Relaxed structures: Au(001) on HfO2(110) (polar orthorhombic hafnia structure)

The metal film is strained to fit the substrate, and the learned potential PET-MAD placed it. DFT then relaxed the substrate's upper half and the film's two nearest planes, with the rest of the film rigid.

The substrate's slab alone (24 Hf and 48 O atoms), relaxed in r2SCAN+rVV10:
72
Lattice="-7.2482 5.0449 0 -7.2482 -5.0449 0 0 0 29.1261" pbc="T T F"
O -6.848 -1.65 5.515
O -9.702 1.201 5.5
O -2.454 1.201 5.5
O -6.848 3.395 5.515
O -9.609 -1.231 5.672
O -2.361 -1.231 5.672
Hf -11.287 0.007 5.947
Hf -4.039 0.007 5.947
Hf -7.954 -0.073 5.973
Hf -0.706 -0.073 5.973
O -13.192 0.827 6.04
O -5.944 0.827 6.04
O -11.689 -1.812 6.796
O -4.441 -1.812 6.796
Hf -9.733 -2.536 7.228
Hf -6.286 -2.503 7.247
Hf -9.733 2.509 7.228
Hf -6.286 2.542 7.247
O -8.044 -3.778 7.596
O -8.044 1.267 7.596
O -8.005 -1.235 7.702
O -10.879 0.718 7.706
O -3.631 0.718 7.706
O -8.005 3.81 7.702
O -5.897 -3.79 9.059
O -10.331 -1.828 9.101
O -3.083 -1.828 9.101
O -5.897 1.255 9.059
O -5.811 -1.258 9.154
O -5.811 3.787 9.154
Hf -7.611 0.016 9.394
Hf -0.362 0.016 9.394
Hf -11.4 -0.022 9.566
Hf -4.152 -0.022 9.566
O -9.432 0.693 9.977
O -2.184 0.693 9.977
O -7.925 -1.83 10.413
O -7.925 3.215 10.413
Hf -5.964 -2.544 10.815
Hf -5.964 2.501 10.815
Hf -9.755 -2.505 10.987
Hf -9.755 2.54 10.987
O -11.555 1.264 11.227
O -4.307 1.264 11.227
O -7.035 -4.35 11.28
O -11.469 -1.267 11.321
O -4.221 -1.267 11.321
O -7.035 0.694 11.28
O -6.484 -1.803 12.676
O -9.361 1.29 12.678
O -2.113 1.29 12.678
O -6.484 3.242 12.676
O -9.322 -1.254 12.784
O -2.074 -1.254 12.784
Hf -11.079 0.022 13.134
Hf -3.831 0.022 13.134
Hf -7.632 -0.012 13.153
Hf -0.384 -0.012 13.153
O -12.924 0.713 13.584
O -5.676 0.713 13.584
O -11.421 -1.693 14.342
O -4.173 -1.693 14.342
Hf -9.412 -2.594 14.407
Hf -6.078 -2.514 14.434
Hf -9.412 2.451 14.407
Hf -6.078 2.53 14.434
O -7.756 -3.752 14.709
O -7.756 1.293 14.709
O -7.664 -1.319 14.882
O -10.518 0.875 14.865
O -3.27 0.875 14.865
O -7.664 3.726 14.882

The strained film alone (36 Au atoms), relaxed in r2SCAN+rVV10:
36
Lattice="-7.2482 5.0449 0 -7.2482 -5.0449 0 0 0 29.1261" pbc="T T F"
Au -5.672 -3.59 16.984
Au -8.088 -1.908 16.984
Au -4.061 -1.348 16.984
Au -10.504 -0.227 16.984
Au -6.477 0.334 16.984
Au -2.45 0.894 16.984
Au -8.893 2.015 16.984
Au -4.866 2.576 16.984
Au -7.282 4.258 16.984
Au -7.683 -3.869 19.073
Au -10.099 -2.188 19.073
Au -6.073 -1.627 19.073
Au -2.046 -1.067 19.073
Au -12.515 -0.506 19.073
Au -8.489 0.054 19.073
Au -4.462 0.615 19.073
Au -10.905 1.736 19.073
Au -6.878 2.296 19.073
Au -5.665 -3.585 21.181
Au -8.081 -1.903 21.181
Au -4.054 -1.343 21.181
Au -10.497 -0.222 21.181
Au -6.471 0.339 21.181
Au -2.444 0.899 21.181
Au -8.887 2.021 21.181
Au -4.86 2.581 21.181
Au -7.276 4.263 21.181
Au -7.678 -3.865 23.231
Au -10.095 -2.183 23.231
Au -6.068 -1.623 23.231
Au -2.041 -1.062 23.231
Au -12.511 -0.502 23.231
Au -8.484 0.059 23.231
Au -4.457 0.619 23.231
Au -10.9 1.74 23.231
Au -6.873 2.301 23.231
